Relaxed point defects in ZnBeTe2 (P-4m2)

Each is one defect in a periodic cell, named by the atoms that it adds and removes. Nearby atoms may have rearranged, and its site needn't be the most stable one. Unless it was free, the lattice is the bulk crystal's, which may come from another functional.

Fe in place of one Be atom (Be11FeTe24Zn12, charge -1, atomic moments summing to 2.8 μB), relaxed in HSE06:
48
Lattice="-4.1325 -8.265 -5.8986 4.1325 -8.265 5.8986 -8.265 4.1325 5.8986" pbc="T T T"
Be -6.248 -6.207 -2.99
Be -2.058 -10.366 -2.922
Te -2.083 -12.425 -1.636
Te -6.201 -8.256 -1.607
Te -6.192 -4.156 -1.638
Te -2.056 -8.403 -1.539
Te -2.068 -3.993 -1.544
Zn -0.034 -12.408 -0.013
Zn -8.26 -8.253 0.007
Zn -4.121 -8.296 0.008
Zn -0.002 -8.303 0.01
Zn -8.226 -4.123 -0.005
Zn -4.129 -4.099 0.004
Zn -0.012 -4.08 0.009
Te -0.14 -14.462 1.536
Te -8.109 -2.064 1.543
Te 0.009 -10.356 1.617
Te -4.153 -10.35 1.637
Te -8.26 -6.194 1.617
Te -4.128 -6.199 1.596
Te 0.005 -6.186 1.567
Te -4.09 -2.042 1.628
Te 0.025 -2.039 1.627
Be -2.06 -10.345 2.946
Be -2.048 -6.192 2.92
Be 2.049 -6.204 2.934
Fe -10.323 -2.067 2.945
Be -6.143 -2.055 2.942
Be -6.209 -10.343 2.979
Be 2.055 -10.295 2.974
Be -6.187 -6.205 2.952
Be -2.033 -2.055 2.959
Te -6.202 -12.403 4.315
Te -6.198 -8.267 4.301
Te -2.069 -8.252 4.253
Te 2.05 -8.241 4.27
Te -6.198 -4.131 4.282
Te -2.074 -4.134 4.284
Te -6.2 0.003 4.303
Zn -4.106 -8.271 5.897
Zn -0.012 -8.261 5.891
Zn 4.098 -8.253 5.891
Zn -4.141 -4.138 5.902
Zn -0.004 -4.132 5.898
Te -4.149 -6.198 7.513
Te -0.064 -6.195 7.507
Te -4.134 -2.063 7.51
Be -2.098 -6.196 8.868

Bi in place of one Be atom (Be11BiTe24Zn12, charge +3), relaxed in r2SCAN+rVV10:
48
Lattice="-4.1325 -8.265 -5.8986 4.1325 -8.265 5.8986 -8.265 4.1325 5.8986" pbc="T T T"
Be -6.344 -6.221 -2.887
Te -2.117 -12.409 -1.618
Te -6.189 -8.27 -1.594
Te -6.175 -4.127 -1.625
Te -2.033 -8.536 -1.356
Te -2.044 -3.817 -1.33
Zn -8.278 -4.285 -0.097
Zn -4.246 -8.28 0.107
Zn -4.249 -4.15 0.104
Te -0.395 -14.453 1.323
Te -7.914 -2.091 1.344
Te -4.154 -10.368 1.618
Te -0.02 -10.342 1.612
Te -8.245 -6.217 1.594
Te -4.124 -6.205 1.623
Te 0.004 -6.182 1.62
Te -4.082 -2.039 1.601
Te 0.018 -2.026 1.622
Be -6.222 -10.335 2.941
Be -2.099 -10.308 2.946
Be -10.297 -6.286 2.9
Bi -10.346 -2.042 2.896
Be -6.19 -6.205 2.958
Be -2.054 -6.173 2.96
Be -6.071 -2.078 3.028
Be -2.045 -2.075 2.988
Te -6.218 -12.399 4.281
Te -6.205 -8.276 4.286
Te -2.052 -8.248 4.267
Te 2.003 -8.239 4.271
Te -6.171 -4.147 4.302
Te -2.069 -4.132 4.306
Te -6.165 0.004 4.29
Zn -4.121 -8.151 5.804
Zn -8.28 -8.13 5.792
Zn -0.035 -8.263 5.898
Zn -4.118 -4.132 5.91
Zn -0.034 -4.132 5.902
Zn -4.118 -0.023 5.913
Zn -8.097 -4.106 6.002
Zn -8.089 0.014 6
Te -4.142 -6.206 7.496
Te -0.046 -6.204 7.474
Te -4.133 -2.076 7.49
Be -6.203 -6.102 8.802
Be -6.175 -2.054 8.83
Be -2.106 -6.199 8.858
Zn -4.172 -4.24 11.691

Bi in place of one Be atom (Be11BiTe24Zn12, charge +1), loosely relaxed in r2SCAN+rVV10:
48
Lattice="-4.1325 -8.265 -5.8986 4.1325 -8.265 5.8986 -8.265 4.1325 5.8986" pbc="T T T"
Be -6.34 -6.244 -2.975
Te -6.177 -4.191 -1.664
Te -2.117 -12.446 -1.647
Te -6.197 -8.27 -1.604
Te -2.058 -8.649 -1.326
Te -2.068 -3.782 -1.343
Zn -8.238 -4.243 -0.085
Zn -4.235 -8.304 0.088
Zn -4.244 -4.109 0.067
Te -0.399 -14.489 1.308
Te -7.832 -2.075 1.316
Te -4.167 -10.385 1.628
Te 0.012 -10.398 1.607
Te -8.246 -6.209 1.6
Te -4.122 -6.199 1.584
Te 0.004 -6.198 1.56
Te -4.055 -2.04 1.627
Te 0.052 -2.025 1.63
Be -2.075 -10.356 2.93
Be -10.304 -6.297 2.927
Be -6.177 -6.212 2.949
Be -2.04 -6.189 2.917
Bi -10.325 -2.07 2.912
Be -6.217 -10.365 2.963
Be -6.058 -2.058 2.999
Be -2.006 -2.079 2.967
Te -2.031 -8.258 4.225
Te 2.013 -8.241 4.241
Te -6.217 -12.42 4.311
Te -6.202 -8.285 4.292
Te -6.186 -4.142 4.293
Te -2.064 -4.145 4.289
Te -6.202 0.001 4.311
Zn -8.308 -8.198 5.786
Zn -4.092 -8.179 5.801
Zn -0.019 -8.278 5.887
Zn -4.122 -4.151 5.898
Zn -0.022 -4.149 5.895
Zn -4.127 -0.013 5.9
Zn -8.15 -4.177 5.977
Zn -8.174 0.04 5.974
Te -4.166 -6.215 7.491
Te -0.111 -6.217 7.473
Te -4.124 -2.083 7.479
Be -2.119 -6.213 8.849
Be -6.218 -6.13 8.817
Be -6.194 -2.076 8.805
Zn -4.19 -4.24 11.695

Bi in place of one Be atom (Be11BiTe24Zn12, charge -1), loosely relaxed in r2SCAN+rVV10:
48
Lattice="-4.1325 -8.265 -5.8986 4.1325 -8.265 5.8986 -8.265 4.1325 5.8986" pbc="T T T"
Be -6.364 -6.185 -2.924
Te -2.115 -12.504 -1.625
Te -6.179 -8.252 -1.579
Te -6.362 -4.187 -1.566
Te -2.158 -3.981 -1.512
Te -2.041 -8.655 -1.365
Zn -0.051 -12.356 -0.056
Zn -8.246 -8.255 0.013
Zn -4.248 -4.017 -0.029
Zn -0.093 -4.049 -0.023
Zn -4.185 -8.233 0.073
Zn -8.696 -4.088 0.305
Te -7.369 -1.935 1.228
Te -0.424 -14.456 1.395
Te 0.006 -6.165 1.518
Te -0.041 -10.386 1.628
Te -4.183 -10.349 1.607
Te -4.115 -6.133 1.574
Te 0.114 -2.019 1.595
Te -8.192 -6.264 1.665
Te -3.909 -2.03 1.673
Bi -10.042 -2.642 2.296
Be -2.021 -6.16 2.878
Be -6.235 -10.367 2.954
Be -2.121 -10.392 2.982
Be 1.984 -10.338 3
Be -10.271 -6.355 2.965
Be -6.13 -6.221 2.987
Be -1.886 -2.049 2.976
Be -5.905 -1.972 3.082
Te -6.303 -12.427 4.246
Te 1.965 -8.259 4.221
Te -2.031 -8.209 4.186
Te -6.192 -8.31 4.343
Te -6.169 -4.122 4.315
Te -2.039 -4.131 4.295
Te -6.209 0.055 4.37
Zn 4.013 -8.289 5.81
Zn -4.066 -8.147 5.835
Zn -0.032 -8.291 5.894
Zn -4.107 -4.155 5.908
Zn -0.016 -4.161 5.921
Zn -8.182 -4.178 5.978
Te -4.222 -6.201 7.509
Te -0.135 -6.227 7.488
Te -4.137 -2.074 7.47
Be -2.161 -6.218 8.83
Be -6.223 -2.103 8.798

Bi in place of one Be atom (Be11BiTe24Zn12, charge -3), loosely relaxed in r2SCAN+rVV10:
48
Lattice="-4.1325 -8.265 -5.8986 4.1325 -8.265 5.8986 -8.265 4.1325 5.8986" pbc="T T T"
Be -6.382 -6.245 -2.938
Te -2.134 -12.44 -1.627
Te -6.365 -4.188 -1.607
Te -2.086 -8.346 -1.525
Te -6.162 -8.245 -1.471
Te -2.205 -4.056 -1.517
Zn -0.083 -12.456 -0.018
Zn -0.057 -8.328 0.016
Zn -0.137 -4.063 0.002
Zn -4.261 -3.97 0.046
Zn -8.576 -3.917 0.024
Zn -4.063 -8.279 0.077
Zn -8.274 -8.189 0.089
Te -6.708 -1.96 1.243
Te -0.317 -14.495 1.549
Te -0.046 -6.192 1.547
Te -4.232 -10.392 1.61
Te -0.062 -10.394 1.604
Te -8.247 -6.08 1.578
Te -4.149 -6.132 1.563
Te 0.192 -2.022 1.615
Bi -9.509 -2.059 1.686
Te -3.603 -2.075 1.824
Be -6.334 -10.371 2.919
Be -2.093 -6.188 2.897
Be -6.216 -6.137 2.881
Be -2.154 -10.375 2.954
Be 1.975 -10.352 3.02
Be -10.225 -6.199 3.033
Be 1.971 -6.241 2.958
Be -1.669 -2.057 3.145
Be -5.621 -2.055 3.248
Te -6.376 -8.218 4.133
Te -6.419 -12.477 4.173
Te -2.233 -8.23 4.194
Te 1.857 -8.281 4.305
Te -6.174 -4.163 4.371
Te -2.017 -4.188 4.378
Te -6.21 0.017 4.42
Zn -4.449 -8.46 5.897
Zn 3.961 -8.248 5.856
Zn -0.291 -8.46 5.99
Zn -4.131 -4.236 5.957
Zn 0.019 -4.239 5.974
Te -4.26 -6.317 7.475
Te -0.166 -6.32 7.516
Te -4.236 -2.094 7.46
Be -2.234 -6.293 8.814

Bi in place of one Be atom (Be11BiTe24Zn12, charge -2, atomic moments summing to 0.6 μB), loosely relaxed in r2SCAN+rVV10:
48
Lattice="-4.1325 -8.265 -5.8986 4.1325 -8.265 5.8986 -8.265 4.1325 5.8986" pbc="T T T"
Be -6.435 -6.237 -2.911
Te -2.127 -12.431 -1.631
Te -6.36 -4.2 -1.574
Te -6.178 -8.261 -1.508
Te -2.072 -8.348 -1.536
Te -2.188 -4.048 -1.516
Zn -0.092 -12.439 -0.019
Zn -0.043 -8.31 0.026
Zn -4.235 -4.028 0.028
Zn -0.13 -4.048 0
Zn -4.09 -8.268 0.056
Zn -8.26 -8.232 0.067
Zn -8.582 -4.051 0.16
Te -6.948 -1.978 1.182
Te -0.451 -14.496 1.49
Te -0.015 -6.173 1.532
Te -4.2 -10.368 1.611
Te -0.074 -10.391 1.6
Te -4.132 -6.16 1.59
Te 0.152 -2.008 1.606
Te -8.206 -6.193 1.66
Te -3.755 -2.038 1.732
Bi -9.78 -2.191 1.76
Be -6.275 -10.394 2.942
Be -2.044 -6.175 2.89
Be 2.005 -6.216 2.931
Be -2.138 -10.379 2.976
Be 1.945 -10.357 3.014
Be -10.253 -6.214 3.022
Be -6.156 -6.205 2.979
Be -1.784 -2.049 3.059
Be -5.766 -2 3.183
Te -6.348 -12.482 4.197
Te -2.125 -8.212 4.201
Te -6.257 -8.317 4.296
Te 1.939 -8.266 4.251
Te -2.031 -4.158 4.339
Te -6.182 -4.143 4.36
Te -6.217 0.037 4.414
Zn 4.008 -8.26 5.832
Zn -0.105 -8.346 5.902
Zn -4.121 -4.213 5.933
Zn 0.003 -4.193 5.945
Zn -4.23 -8.349 5.961
Te -4.271 -6.276 7.51
Te -0.184 -6.274 7.496
Te -4.184 -2.098 7.477
Be -2.221 -6.272 8.818

Bi in place of one Be atom (Be11BiTe24Zn12, atomic moments summing to 0.6 μB), loosely relaxed in r2SCAN+rVV10:
48
Lattice="-4.1325 -8.265 -5.8986 4.1325 -8.265 5.8986 -8.265 4.1325 5.8986" pbc="T T T"
Be -6.389 -6.201 -2.947
Te -2.129 -12.488 -1.655
Te -6.198 -8.247 -1.592
Te -6.184 -4.158 -1.644
Te -2.049 -4.007 -1.558
Te -2.071 -8.744 -1.237
Zn -0.068 -12.303 -0.095
Zn -8.244 -8.232 0.035
Zn -8.217 -4.138 -0.015
Zn -4.117 -4.077 -0.029
Zn -4.245 -8.271 0.112
Te -0.516 -14.423 1.32
Te -7.678 -1.969 1.328
Te 0.005 -6.155 1.54
Te -4.196 -10.369 1.646
Te 0.004 -10.369 1.617
Te -8.24 -6.165 1.631
Te -4.127 -6.152 1.58
Te -3.98 -2.039 1.607
Te 0.059 -2.012 1.604
Bi -10.309 -2.665 2.512
Be -2.089 -10.338 2.934
Be -2.035 -6.165 2.897
Be -6.23 -10.352 3.002
Be 2.03 -10.328 2.967
Be -10.318 -6.317 2.95
Be -6.166 -6.181 2.967
Be -1.968 -2.053 2.962
Be -5.965 -2.013 3.011
Te 1.995 -8.276 4.235
Te -2.033 -8.219 4.212
Te -6.201 -8.257 4.324
Te -6.169 -4.105 4.309
Te -2.057 -4.123 4.287
Te -6.175 0.034 4.341
Te -6.223 -12.387 4.363
Zn 4.033 -8.297 5.829
Zn -4.072 -8.121 5.819
Zn -0.022 -8.264 5.893
Zn -4.104 -4.118 5.913
Zn -0.024 -4.139 5.903
Zn -8.269 0.073 5.891
Zn -8.151 -4.144 5.982
Te -4.18 -6.168 7.514
Te -0.155 -6.2 7.491
Te -4.125 -2.053 7.499
Be -6.214 -2.111 8.808
Be -2.143 -6.181 8.88

Bi in place of one Be atom (Be11BiTe24Zn12, charge +2, atomic moments summing to 0.6 μB), loosely relaxed in r2SCAN+rVV10:
48
Lattice="-4.1325 -8.265 -5.8986 4.1325 -8.265 5.8986 -8.265 4.1325 5.8986" pbc="T T T"
Be -6.34 -6.225 -2.929
Te -2.112 -12.418 -1.627
Te -6.193 -8.263 -1.597
Te -6.17 -4.151 -1.647
Te -2.052 -8.567 -1.347
Te -2.062 -3.811 -1.344
Zn -8.245 -4.252 -0.086
Zn -8.253 -8.271 0.01
Zn -4.242 -8.284 0.101
Zn -4.251 -4.122 0.093
Te -0.376 -14.461 1.333
Te -7.883 -2.073 1.349
Te -4.163 -10.37 1.625
Te -0.005 -10.359 1.617
Te -8.251 -6.202 1.603
Te -4.126 -6.197 1.609
Te 0.005 -6.183 1.593
Te -4.075 -2.033 1.622
Te 0.03 -2.018 1.631
Be -2.09 -10.323 2.941
Be -10.307 -6.279 2.92
Be -2.049 -6.175 2.941
Bi -10.328 -2.063 2.908
Be -6.22 -10.345 2.958
Be -6.187 -6.203 2.957
Be -6.068 -2.061 3.025
Be -2.028 -2.072 2.985
Te -6.211 -12.402 4.305
Te -6.201 -8.275 4.294
Te -2.041 -8.246 4.253
Te 2.013 -8.237 4.266
Te -6.18 -4.139 4.304
Te -2.068 -4.134 4.301
Te -6.186 0.01 4.306
Zn -8.289 -8.153 5.797
Zn -4.109 -8.161 5.814
Zn -0.026 -8.263 5.9
Zn -4.118 -4.132 5.912
Zn -0.026 -4.136 5.899
Zn -8.129 -4.135 5.988
Zn -8.133 0.036 5.986
Te -4.155 -6.204 7.502
Te -0.082 -6.201 7.48
Te -4.129 -2.068 7.491
Be -6.21 -6.113 8.816
Be -6.186 -2.06 8.824
Be -2.11 -6.199 8.858
Zn -4.172 -4.233 11.7

Bi in place of one Be atom (Be11BiTe24Zn12, charge +2, atomic moments summing to 0.6 μB), relaxed in HSE06:
48
Lattice="-4.1325 -8.265 -5.8986 4.1325 -8.265 5.8986 -8.265 4.1325 5.8986" pbc="T T T"
Be -6.341 -6.223 -2.923
Te -2.11 -12.422 -1.635
Te -6.21 -8.266 -1.611
Te -6.185 -4.151 -1.649
Te -2.053 -8.593 -1.357
Te -2.061 -3.796 -1.354
Zn -8.26 -4.258 -0.081
Zn -8.258 -8.275 0.02
Zn -4.254 -8.278 0.095
Zn -4.255 -4.123 0.096
Te -0.39 -14.464 1.336
Te -7.869 -2.064 1.352
Te -4.154 -10.363 1.634
Te -0.007 -10.356 1.629
Te -8.249 -6.206 1.621
Te -4.125 -6.198 1.63
Te 0.009 -6.185 1.62
Te -4.073 -2.03 1.63
Te 0.025 -2.028 1.645
Be -2.088 -10.325 2.946
Be -10.307 -6.293 2.914
Be -2.049 -6.179 2.947
Bi -10.33 -2.06 2.911
Be -6.215 -10.344 2.952
Be -6.188 -6.2 2.959
Be -6.06 -2.059 3.024
Be -2.031 -2.076 2.984
Te -2.046 -8.25 4.245
Te -6.208 -12.403 4.276
Te -6.2 -8.274 4.272
Te 2.023 -8.237 4.26
Te -6.176 -4.136 4.287
Te -2.072 -4.136 4.286
Te -6.181 0.009 4.292
Zn -8.286 -8.149 5.791
Zn -4.115 -8.141 5.805
Zn -0.023 -8.255 5.895
Zn -4.118 -4.122 5.908
Zn -0.029 -4.134 5.898
Zn -8.124 -4.128 5.988
Zn -8.129 0.024 5.99
Te -4.155 -6.191 7.513
Te -0.075 -6.199 7.498
Te -4.129 -2.068 7.511
Be -6.209 -6.104 8.811
Be -6.181 -2.062 8.83
Be -2.108 -6.203 8.853
Zn -4.158 -4.246 11.696

Bi in place of one Be atom (Be11BiTe24Zn12, charge +1), relaxed in HSE06:
48
Lattice="-4.1325 -8.265 -5.8986 4.1325 -8.265 5.8986 -8.265 4.1325 5.8986" pbc="T T T"
Be -6.345 -6.241 -2.966
Te -2.106 -12.45 -1.654
Te -6.184 -4.185 -1.67
Te -6.21 -8.274 -1.618
Te -2.061 -8.658 -1.35
Te -2.069 -3.76 -1.353
Zn -8.24 -4.243 -0.082
Zn -4.236 -8.297 0.081
Zn -4.244 -4.112 0.077
Te -0.415 -14.49 1.32
Te -7.826 -2.072 1.331
Te -4.164 -10.381 1.633
Te 0.004 -10.39 1.623
Te -8.249 -6.215 1.612
Te -4.125 -6.203 1.611
Te 0.01 -6.201 1.583
Te -4.052 -2.037 1.638
Te 0.046 -2.035 1.645
Be -2.082 -10.354 2.934
Be -10.305 -6.308 2.923
Be -6.185 -6.211 2.948
Be -2.038 -6.194 2.92
Bi -10.32 -2.082 2.914
Be -6.217 -10.365 2.955
Be -6.052 -2.061 2.996
Be -2.009 -2.081 2.97
Te -2.04 -8.261 4.219
Te 2.021 -8.242 4.235
Te -6.212 -12.421 4.285
Te -6.196 -8.286 4.268
Te -6.181 -4.142 4.277
Te -2.067 -4.15 4.271
Te -6.192 -0.002 4.29
Zn -8.296 -8.197 5.792
Zn -4.097 -8.176 5.802
Zn -0.02 -8.271 5.884
Zn -0.02 -4.151 5.889
Zn -4.12 -4.138 5.891
Zn -4.128 -0.015 5.904
Zn -8.155 -4.175 5.97
Zn -8.165 0.033 5.972
Te -4.167 -6.203 7.499
Te -0.109 -6.214 7.492
Te -4.127 -2.08 7.497
Be -2.123 -6.215 8.844
Be -6.218 -6.119 8.811
Be -6.189 -2.078 8.814
Zn -4.177 -4.246 11.696

Bi in place of one Be atom (Be11BiTe24Zn12, atomic moments summing to 0.6 μB), relaxed in HSE06:
48
Lattice="-4.1325 -8.265 -5.8986 4.1325 -8.265 5.8986 -8.265 4.1325 5.8986" pbc="T T T"
Be -6.397 -6.197 -2.944
Te -2.121 -12.485 -1.67
Te -6.211 -8.245 -1.607
Te -6.189 -4.157 -1.65
Te -2.055 -4.012 -1.581
Te -2.066 -8.75 -1.257
Zn -8.253 -8.23 0.036
Zn -8.22 -4.141 -0.018
Zn -4.116 -4.091 -0.021
Zn -0.008 -4.069 -0.012
Zn -4.251 -8.262 0.105
Te -0.539 -14.427 1.321
Te -7.669 -1.977 1.339
Te -0.003 -10.362 1.63
Te -8.239 -6.166 1.647
Te -4.123 -6.155 1.607
Te 0.009 -6.156 1.562
Te -3.976 -2.039 1.617
Te 0.056 -2.023 1.62
Te -4.186 -10.362 1.652
Bi -10.301 -2.638 2.527
Be -2.09 -10.338 2.941
Be -10.317 -6.323 2.947
Be -2.031 -6.168 2.905
Be -6.224 -10.351 2.994
Be 2.03 -10.326 2.965
Be -6.168 -6.181 2.968
Be -1.97 -2.052 2.966
Be -5.958 -2.013 3.006
Te 2.001 -8.277 4.223
Te -2.046 -8.223 4.207
Te -6.22 -12.386 4.342
Te -6.196 -8.259 4.303
Te -6.162 -4.103 4.288
Te -2.058 -4.124 4.275
Te -6.175 0.031 4.323
Zn 4.041 -8.308 5.827
Zn -8.325 -8.166 5.805
Zn -4.081 -8.125 5.827
Zn -0.023 -8.255 5.889
Zn -4.107 -4.112 5.909
Zn -0.016 -4.14 5.903
Zn -8.146 -4.14 5.978
Te -4.179 -6.162 7.527
Te -0.158 -6.196 7.511
Te -4.126 -2.051 7.516
Be -6.21 -2.111 8.813
Be -2.146 -6.183 8.882

Bi in place of one Be atom (Be11BiTe24Zn12, charge -1), relaxed in HSE06:
48
Lattice="-4.1325 -8.265 -5.8986 4.1325 -8.265 5.8986 -8.265 4.1325 5.8986" pbc="T T T"
Be -6.369 -6.169 -2.918
Te -2.109 -12.504 -1.64
Te -6.181 -8.245 -1.601
Te -6.376 -4.174 -1.561
Te -2.151 -3.96 -1.532
Te -2.042 -8.66 -1.387
Zn -0.052 -12.368 -0.045
Zn -8.241 -8.252 0.008
Zn -4.238 -4.025 -0.029
Zn -0.09 -4.043 -0.024
Zn -4.187 -8.236 0.07
Zn -8.704 -4.095 0.3
Te -7.356 -1.961 1.218
Te -0.438 -14.473 1.409
Te 0.01 -6.157 1.532
Te -0.043 -10.384 1.637
Te -4.176 -10.35 1.621
Te -4.114 -6.138 1.596
Te 0.113 -2.023 1.62
Te -8.193 -6.261 1.679
Te -3.912 -2.03 1.684
Bi -10.061 -2.645 2.306
Be -6.232 -10.364 2.948
Be -2.018 -6.168 2.883
Be -2.118 -10.395 2.984
Be 1.984 -10.321 2.997
Be -10.269 -6.359 2.964
Be -6.133 -6.216 2.986
Be -1.893 -2.05 2.977
Be -5.907 -1.972 3.072
Te -6.297 -12.425 4.225
Te 1.973 -8.254 4.219
Te -2.045 -8.218 4.181
Te -6.194 -8.307 4.323
Te -6.16 -4.117 4.297
Te -2.04 -4.134 4.28
Te -6.202 0.054 4.357
Zn 4.028 -8.302 5.815
Zn -4.072 -8.153 5.84
Zn -0.037 -8.289 5.896
Zn -4.105 -4.151 5.908
Zn -0.011 -4.162 5.919
Zn -8.182 -4.171 5.968
Te -4.221 -6.196 7.523
Te -0.135 -6.225 7.508
Te -4.14 -2.07 7.486
Be -2.163 -6.22 8.83
Be -6.223 -2.104 8.803

Bi in place of one Be atom (Be11BiTe24Zn12, charge -2, atomic moments summing to 0.6 μB), relaxed in HSE06:
48
Lattice="-4.1325 -8.265 -5.8986 4.1325 -8.265 5.8986 -8.265 4.1325 5.8986" pbc="T T T"
Be -6.432 -6.226 -2.912
Te -2.117 -12.44 -1.636
Te -2.066 -8.359 -1.564
Te -6.374 -4.195 -1.575
Te -6.189 -8.254 -1.527
Te -2.18 -4.03 -1.526
Zn -0.083 -12.437 0.001
Zn -4.089 -8.262 0.044
Zn -0.034 -8.31 0.012
Zn -0.118 -4.053 0.006
Zn -4.237 -4.033 0.027
Zn -8.263 -8.228 0.066
Zn -8.59 -4.053 0.147
Te -6.955 -1.991 1.171
Te -0.458 -14.504 1.497
Te -4.197 -10.361 1.624
Te -0.073 -10.381 1.621
Te -4.131 -6.161 1.614
Te -0.013 -6.18 1.551
Te 0.148 -2.018 1.635
Te -8.208 -6.186 1.675
Bi -9.804 -2.192 1.744
Te -3.777 -2.041 1.749
Be -6.273 -10.393 2.941
Be -2.042 -6.186 2.902
Be 2.009 -6.217 2.931
Be -2.138 -10.387 2.978
Be 1.947 -10.349 3.013
Be -10.252 -6.227 3.023
Be -6.159 -6.209 2.983
Be -1.801 -2.047 3.056
Be -5.784 -1.994 3.17
Te -6.351 -12.483 4.183
Te 1.946 -8.264 4.239
Te -2.118 -8.229 4.2
Te -6.253 -8.321 4.29
Te -2.04 -4.159 4.323
Te -6.167 -4.14 4.337
Te -6.211 0.043 4.396
Zn 4.014 -8.276 5.843
Zn -4.206 -8.331 5.943
Zn -0.093 -8.342 5.907
Zn -4.124 -4.205 5.939
Zn -0.001 -4.189 5.947
Te -4.271 -6.278 7.523
Te -0.183 -6.27 7.516
Te -4.182 -2.09 7.494
Be -2.223 -6.271 8.816

Bi in place of one Be atom (Be11BiTe24Zn12, charge -3), relaxed in HSE06:
48
Lattice="-4.1325 -8.265 -5.8986 4.1325 -8.265 5.8986 -8.265 4.1325 5.8986" pbc="T T T"
Be -6.379 -6.235 -2.941
Te -2.124 -12.448 -1.631
Te -6.371 -4.186 -1.606
Te -2.084 -8.365 -1.543
Te -6.167 -8.239 -1.491
Te -2.193 -4.036 -1.532
Zn -0.064 -12.456 -0.01
Zn -0.051 -8.32 0.011
Zn -0.126 -4.07 0.007
Zn -4.255 -3.974 0.046
Zn -8.587 -3.918 0.01
Zn -4.069 -8.283 0.077
Zn -8.275 -8.186 0.082
Te -6.699 -1.972 1.224
Te -0.318 -14.494 1.557
Te -4.232 -10.391 1.633
Te -0.064 -10.387 1.622
Te -0.047 -6.194 1.571
Te -8.247 -6.077 1.588
Te -4.15 -6.133 1.587
Te 0.19 -2.026 1.638
Bi -9.531 -2.049 1.669
Te -3.617 -2.07 1.835
Be -6.338 -10.376 2.918
Be -2.093 -6.201 2.912
Be -6.22 -6.137 2.886
Be -2.154 -10.379 2.96
Be 1.975 -10.34 3.016
Be -10.223 -6.212 3.032
Be 1.974 -6.242 2.959
Be -1.682 -2.054 3.141
Be -5.634 -2.053 3.234
Te -6.371 -8.222 4.115
Te -6.42 -12.482 4.159
Te -2.239 -8.245 4.202
Te 1.866 -8.277 4.296
Te -6.164 -4.16 4.357
Te -2.026 -4.187 4.359
Te -6.207 0.018 4.399
Zn -4.456 -8.449 5.89
Zn 3.969 -8.255 5.864
Zn -0.279 -8.448 5.989
Zn -4.127 -4.238 5.961
Zn 0.012 -4.235 5.973
Te -4.26 -6.326 7.49
Te -0.166 -6.315 7.535
Te -4.238 -2.089 7.471
Be -2.234 -6.293 8.812

Bi in place of one Be atom (Be11BiTe24Zn12, charge +3), relaxed in HSE06:
48
Lattice="-4.1325 -8.265 -5.8986 4.1325 -8.265 5.8986 -8.265 4.1325 5.8986" pbc="T T T"
Be -6.334 -6.219 -2.879
Te -2.118 -12.411 -1.624
Te -6.204 -8.276 -1.611
Te -6.19 -4.126 -1.631
Te -2.043 -8.545 -1.377
Te -2.054 -3.832 -1.362
Zn -8.286 -4.289 -0.087
Zn -4.265 -8.272 0.104
Zn -4.269 -4.144 0.105
Te -0.36 -14.451 1.353
Te -7.925 -2.072 1.363
Te -4.144 -10.36 1.626
Te -0.024 -10.337 1.624
Te -8.249 -6.222 1.615
Te -4.123 -6.202 1.639
Te 0.006 -6.181 1.647
Te -4.093 -2.034 1.609
Te 0.001 -2.035 1.63
Be -6.214 -10.338 2.935
Be -2.098 -10.31 2.95
Be -10.308 -6.298 2.89
Bi -10.339 -2.054 2.904
Be -6.191 -6.204 2.954
Be -2.058 -6.179 2.967
Be -6.071 -2.076 3.035
Be -2.055 -2.084 2.99
Te -6.203 -12.405 4.253
Te -6.207 -8.277 4.259
Te -2.051 -8.255 4.263
Te 2.02 -8.246 4.271
Te -6.17 -4.147 4.286
Te -2.077 -4.136 4.292
Te -6.165 0.003 4.278
Zn -8.277 -8.119 5.778
Zn -4.135 -8.121 5.792
Zn -0.027 -8.251 5.895
Zn -4.117 -4.121 5.912
Zn -0.04 -4.128 5.901
Zn -4.12 -0.029 5.92
Zn -8.089 -4.096 5.997
Zn -8.084 0.005 5.996
Te -4.14 -6.195 7.514
Te -0.028 -6.198 7.493
Te -4.132 -2.074 7.515
Be -2.094 -6.207 8.849
Be -6.201 -6.098 8.792
Be -6.171 -2.059 8.837
Zn -4.142 -4.256 11.681

Mo in place of one Zn atom (Be12MoTe24Zn11, charge +4), loosely relaxed in r2SCAN+rVV10:
48
Lattice="-4.1325 -8.265 -5.8986 4.1325 -8.265 5.8986 -8.265 4.1325 5.8986" pbc="T T T"
Be -6.328 -6.236 -2.894
Te -2.093 -12.383 -1.593
Te -6.202 -8.283 -1.587
Te -2.071 -8.286 -1.582
Te -2.119 -4.179 -1.607
Te -6.236 -4.136 -1.622
Zn -4.16 -12.351 -0.007
Zn -4.137 -8.24 0.001
Zn -4.181 -4.163 -0.009
Mo -0.044 -0.011 0.009
Zn -8.164 -4.145 0.107
Te -0.018 -14.47 1.574
Te -4.132 -10.329 1.624
Te 0.002 -10.337 1.601
Te -8.232 -6.231 1.606
Te -4.12 -6.199 1.612
Te 0.012 -6.19 1.602
Te -4.148 -2.101 1.594
Te 0.027 -2.082 1.553
Te -8.248 -2.043 1.593
Be -2.063 -10.329 2.945
Be -6.195 -10.161 2.87
Be -2.049 -6.171 2.938
Be -6.199 -2.1 2.946
Be -10.206 -6.187 3.004
Be -6.161 -6.161 2.953
Be -10.23 -2.109 2.999
Be -2.163 -2.053 2.991
Te -2.024 -8.254 4.269
Te 2.068 -8.283 4.303
Te -6.147 -8.231 4.322
Te -6.194 -4.124 4.312
Te -2.041 -4.118 4.274
Te -6.183 -0.021 4.296
Te -6.279 -12.383 4.369
Zn -8.252 -8.147 5.79
Zn -8.277 -0.121 5.779
Zn -4.063 -8.263 5.897
Zn -8.245 -4.128 5.895
Zn -4.115 -4.108 5.864
Zn -4.137 -0.003 5.901
Zn -0.117 -8.284 5.992
Te -4.128 -6.178 7.469
Te -0.043 -6.156 7.496
Te -4.108 -2.074 7.493
Be -6.188 -6.341 8.769
Be -2.102 -6.335 8.773
Be -6.174 -1.947 8.771
